Relaxed structures: P6/mmm ScB2(0001) on R-3m Ba3P2O8(0001)

3 cells of ScB2(0001) on 1 of Ba3P2O8(0001), with [01-10] along [1-210]; the film is strained by +2.4% and +2.4% in the plane and −0.6% along its normal. The learned potential PET-MAD placed the film on the substrate, for up to three pairs of terminations. DFT then relaxed up to 6 Å on each side of the interface, with the rest of the substrate held and the rest of the film rigid, and the same atoms of each slab alone.

The interface (24 B, 9 Ba, 24 O, 6 P and 12 Sc atoms), relaxed in r2SCAN+rVV10:
75
Lattice="5.575 0 0 -2.7875 4.8281 0 0 0 48" pbc="T T F"
Ba -2.787 4.827 6.828
O 2.78 0.162 7.255
O 1.535 2.341 7.262
O 4.044 2.331 7.263
P 2.786 1.609 7.798
O 2.785 1.602 9.341
Ba 0.001 3.222 9.299
O -2.787 4.827 9.353
P 0 0 10.893
O 0 1.455 11.415
O -1.528 4.101 11.415
O 1.528 4.101 11.415
Ba 2.787 1.609 11.955
Ba 0 3.219 13.681
O 1.26 0.727 14.221
O 4.315 0.727 14.221
O 2.788 3.373 14.221
P 0 0 14.751
O 0 0 16.285
Ba 2.787 1.609 16.302
O 0 3.219 16.318
P 0 3.219 17.852
O -1.26 2.491 18.382
O 1.26 2.491 18.382
O 0 4.673 18.382
Ba 0 0 18.922
Ba 2.787 1.609 20.648
O 0.011 1.756 21.138
O -1.259 3.957 21.112
O 1.268 3.948 21.277
P -0.03 3.205 21.697
O -0.179 3.147 23.212
Ba 0.125 0.04 23.404
O 2.257 1.356 24.099
O 4.379 1.048 25.42
P 3.001 1.731 25.406
O 3.14 3.261 25.471
Ba 0.28 3.358 25.84
O 2.173 1.238 26.635
Sc 2.096 1.18 28.879
Sc 2.093 4.394 29.186
Sc -0.705 2.782 29.273
B 0.247 1.169 30.845
B 3.926 1.162 30.84
B 2.996 2.769 30.838
B -1.623 4.414 30.843
B 1.167 2.774 30.854
B 0.227 4.406 30.854
Sc 2.086 1.173 32.614
Sc -0.702 2.782 32.62
Sc 2.086 4.391 32.616
B 0.227 1.173 34.356
B 3.944 1.173 34.356
B 1.156 2.782 34.356
B 3.015 2.782 34.356
B -1.631 4.391 34.356
B 0.227 4.391 34.356
Sc 2.086 1.173 36.11
Sc -0.702 2.782 36.11
Sc 2.086 4.391 36.11
B 0.229 1.17 37.844
B 3.945 1.17 37.845
B 1.157 2.78 37.845
B 3.017 2.78 37.844
B -1.63 4.389 37.845
B 0.229 4.389 37.844
Sc 2.084 1.169 39.645
Sc -0.703 2.779 39.645
Sc 2.084 4.388 39.645
B 0.226 1.167 41.218
B 3.943 1.17 41.22
B 1.155 2.779 41.22
B 3.014 2.777 41.218
B -1.632 4.389 41.22
B 0.226 4.386 41.218

The strained slab of P6/mmm ScB2(0001) alone (24 B and 12 Sc atoms), relaxed in r2SCAN+rVV10:
36
Lattice="5.575 0 0 -2.7875 4.8281 0 0 0 25.6" pbc="T T F"
Sc 2.079 1.166 6.756
Sc -0.709 2.775 6.756
Sc 2.079 4.385 6.756
B 0.219 1.165 8.454
B 3.937 1.167 8.455
B 1.15 2.776 8.455
B 3.007 2.775 8.454
B -1.637 4.386 8.455
B 0.221 4.383 8.454
Sc 2.079 1.166 10.23
Sc -0.709 2.775 10.23
Sc 2.079 4.385 10.23
B 0.221 1.166 11.967
B 3.938 1.166 11.967
B 1.15 2.776 11.967
B 3.008 2.776 11.967
B -1.637 4.385 11.967
B 0.221 4.385 11.967
Sc 2.079 1.166 13.721
Sc -0.708 2.776 13.721
Sc 2.079 4.385 13.721
B 0.223 1.164 15.455
B 3.939 1.164 15.456
B 1.151 2.773 15.456
B 3.01 2.773 15.455
B -1.637 4.382 15.456
B 0.223 4.383 15.455
Sc 2.078 1.163 17.256
Sc -0.709 2.772 17.256
Sc 2.078 4.381 17.256
B 0.22 1.161 18.829
B 3.937 1.163 18.831
B 1.149 2.773 18.831
B 3.008 2.77 18.829
B -1.638 4.382 18.831
B 0.22 4.379 18.829

The interface (24 B, 9 Ba, 24 O, 6 P and 12 Sc atoms), relaxed in r2SCAN+rVV10:
75
Lattice="5.575 0 0 -2.7875 4.8281 0 0 0 48" pbc="T T F"
Ba -2.787 4.827 7.036
O 2.78 0.162 7.463
O 1.535 2.341 7.47
O 4.044 2.331 7.471
P 2.786 1.609 8.006
O 2.785 1.602 9.549
Ba 0.001 3.222 9.507
O -2.787 4.827 9.561
P 0 0 11.101
O 0 1.455 11.623
O -1.528 4.101 11.623
O 1.528 4.101 11.623
Ba 2.787 1.609 12.163
Ba 0 3.219 13.889
O 1.26 0.727 14.429
O 4.315 0.727 14.429
O 2.788 3.373 14.429
P 0 0 14.959
O 0 0 16.493
Ba 2.787 1.609 16.509
O 0 3.219 16.526
P 0 3.219 18.06
O -1.26 2.491 18.59
O 1.26 2.491 18.59
O 0 4.673 18.59
Ba 0 0 19.13
Ba 2.787 1.609 20.856
O 0 1.76 21.391
O -1.263 3.948 21.393
O 1.264 3.948 21.392
P 0.001 3.219 21.912
Ba 0 0.002 23.517
O 2.791 1.606 23.5
O 0.002 3.216 23.45
P 2.789 1.609 25.044
O 1.531 0.885 25.571
O 4.045 0.884 25.575
O 2.788 3.062 25.569
Ba 0.001 3.219 26.009
B 1.872 0.005 28.924
B -0.917 1.615 28.924
B 0.935 1.605 28.924
B -1.851 3.214 28.925
B 1.871 3.225 28.924
B 0.936 4.824 28.924
Sc 0.01 0.001 30.466
Sc 2.798 1.61 30.467
Sc 0.01 3.219 30.477
B 1.868 0.002 32.292
B 3.727 0.001 32.293
B -0.919 1.61 32.293
B 0.939 1.608 32.292
B -1.85 3.218 32.292
B 1.869 3.22 32.292
Sc 0.01 0.001 34.013
Sc 2.797 1.61 34.013
Sc 0.01 3.219 34.013
B 1.868 0.001 35.767
B 3.727 0.001 35.767
B -0.919 1.61 35.767
B 0.939 1.61 35.767
B -1.848 3.219 35.767
B 1.868 3.219 35.767
Sc 0.009 0.002 37.509
Sc 2.797 1.611 37.509
Sc 0.009 3.221 37.509
B -0.922 1.608 39.287
B 0.936 1.608 39.285
B -1.852 3.217 39.285
B 1.865 3.217 39.287
B -0.922 4.826 39.287
B 0.936 4.827 39.285
Sc 0.006 0.002 40.966
Sc 2.793 1.612 40.966
Sc 0.006 3.221 40.966

The strained slab of P6/mmm ScB2(0001) alone (24 B and 12 Sc atoms), relaxed in r2SCAN+rVV10:
36
Lattice="5.575 0 0 -2.7875 4.8281 0 0 0 25.6" pbc="T T F"
B 1.872 0.007 6.798
B -0.916 1.616 6.798
B 0.938 1.609 6.798
B -1.849 3.218 6.798
B 1.872 3.225 6.798
B 0.938 4.827 6.798
Sc 0.011 0.003 8.332
Sc 2.799 1.612 8.332
Sc 0.011 3.222 8.332
B 1.87 0.004 10.157
B 3.728 0.003 10.157
B -0.917 1.613 10.157
B 0.94 1.612 10.157
B -1.847 3.221 10.157
B 1.87 3.223 10.157
Sc 0.012 0.004 11.878
Sc 2.799 1.613 11.878
Sc 0.011 3.222 11.878
B 1.87 0.004 13.632
B 3.728 0.004 13.632
B -0.918 1.613 13.632
B 0.941 1.613 13.632
B -1.847 3.222 13.632
B 1.87 3.222 13.632
Sc 0.011 0.005 15.374
Sc 2.798 1.614 15.374
Sc 0.011 3.224 15.374
B 1.867 0.001 17.152
B 3.725 0.002 17.15
B -0.92 1.611 17.152
B 0.937 1.611 17.15
B -1.85 3.22 17.15
B 1.867 3.22 17.152
Sc 0.007 0.005 18.831
Sc 2.795 1.615 18.831
Sc 0.007 3.224 18.831
